Relaxed surfaces of SrNi2Ge2 (I4/mmm)

Miller indices refer to the conventional cell with roughly a = 4.2 Å, c = 10.3 Å. A slab's termination, or an adsorbate's site, needn't be the most stable one. Unless it was free, the lattice is the bulk crystal's, which may come from another functional.

A (001) slab (4 Ge, 4 Ni and 2 Sr atoms), relaxed in RPBE with the first 6 atoms held:
10
Lattice="4.2419 0 0 0 4.2419 0 0 0 24.4004" pbc="T T F"
Ge 0 0 6.557
Ni 2.121 0 7.596
Ni 0 2.121 7.596
Ge 2.121 2.121 8.706
Sr 0 0 10.202
Ge 2.121 2.121 11.698
Ni 2.121 0 12.826
Ni 0 2.121 12.826
Ge 0 0 14.029
Sr 2.121 2.121 15.299

A (001) slab with N added as an adsorbate (8 Ge, 1 N, 8 Ni and 4 Sr atoms), relaxed in RPBE with the first 12 atoms held:
21
Lattice="4.2419 4.2419 0 -4.2419 4.2419 0 0 0 24.4004" pbc="T T F"
Ge 0 0 6.557
Ge 0 4.242 6.557
Ni 0 2.121 7.596
Ni -2.121 4.242 7.596
Ni 2.121 4.242 7.596
Ni 0 6.363 7.596
Ge -2.121 2.121 8.706
Ge 2.121 2.121 8.706
Sr 0 0 10.202
Sr 0 4.242 10.202
Ge -2.121 2.121 11.698
Ge 2.121 2.121 11.698
Ni -0.004 2.097 12.813
Ni -2.063 4.242 12.836
Ni 2.226 4.242 12.772
Ni -0.004 6.387 12.813
Ge -4.161 4.242 14.004
Ge 0.034 4.242 13.977
Sr 2.08 2.241 15.398
Sr 2.08 6.243 15.398
N 0.534 4.242 15.773

A (001) slab with N added as an adsorbate (8 Ge, 1 N, 8 Ni and 4 Sr atoms), relaxed in RPBE with the first 12 atoms held:
21
Lattice="4.2419 4.2419 0 -4.2419 4.2419 0 0 0 24.4004" pbc="T T F"
Ge 0 0 6.557
Ge 0 4.242 6.557
Ni 0 2.121 7.596
Ni -2.121 4.242 7.596
Ni 2.121 4.242 7.596
Ni 0 6.363 7.596
Ge -2.121 2.121 8.706
Ge 2.121 2.121 8.706
Sr 0 0 10.202
Sr 0 4.242 10.202
Ge -2.121 2.121 11.698
Ge 2.121 2.121 11.698
Ni -0.001 2.056 12.793
Ni -2.113 4.244 12.826
Ni 2.186 4.243 12.793
Ni -0.002 6.355 12.826
Ge -4.203 4.203 14.021
Ge 0.012 4.23 13.972
Sr -2.079 2.079 15.394
Sr 2.041 2.201 15.414
N 0.24 4.002 15.799
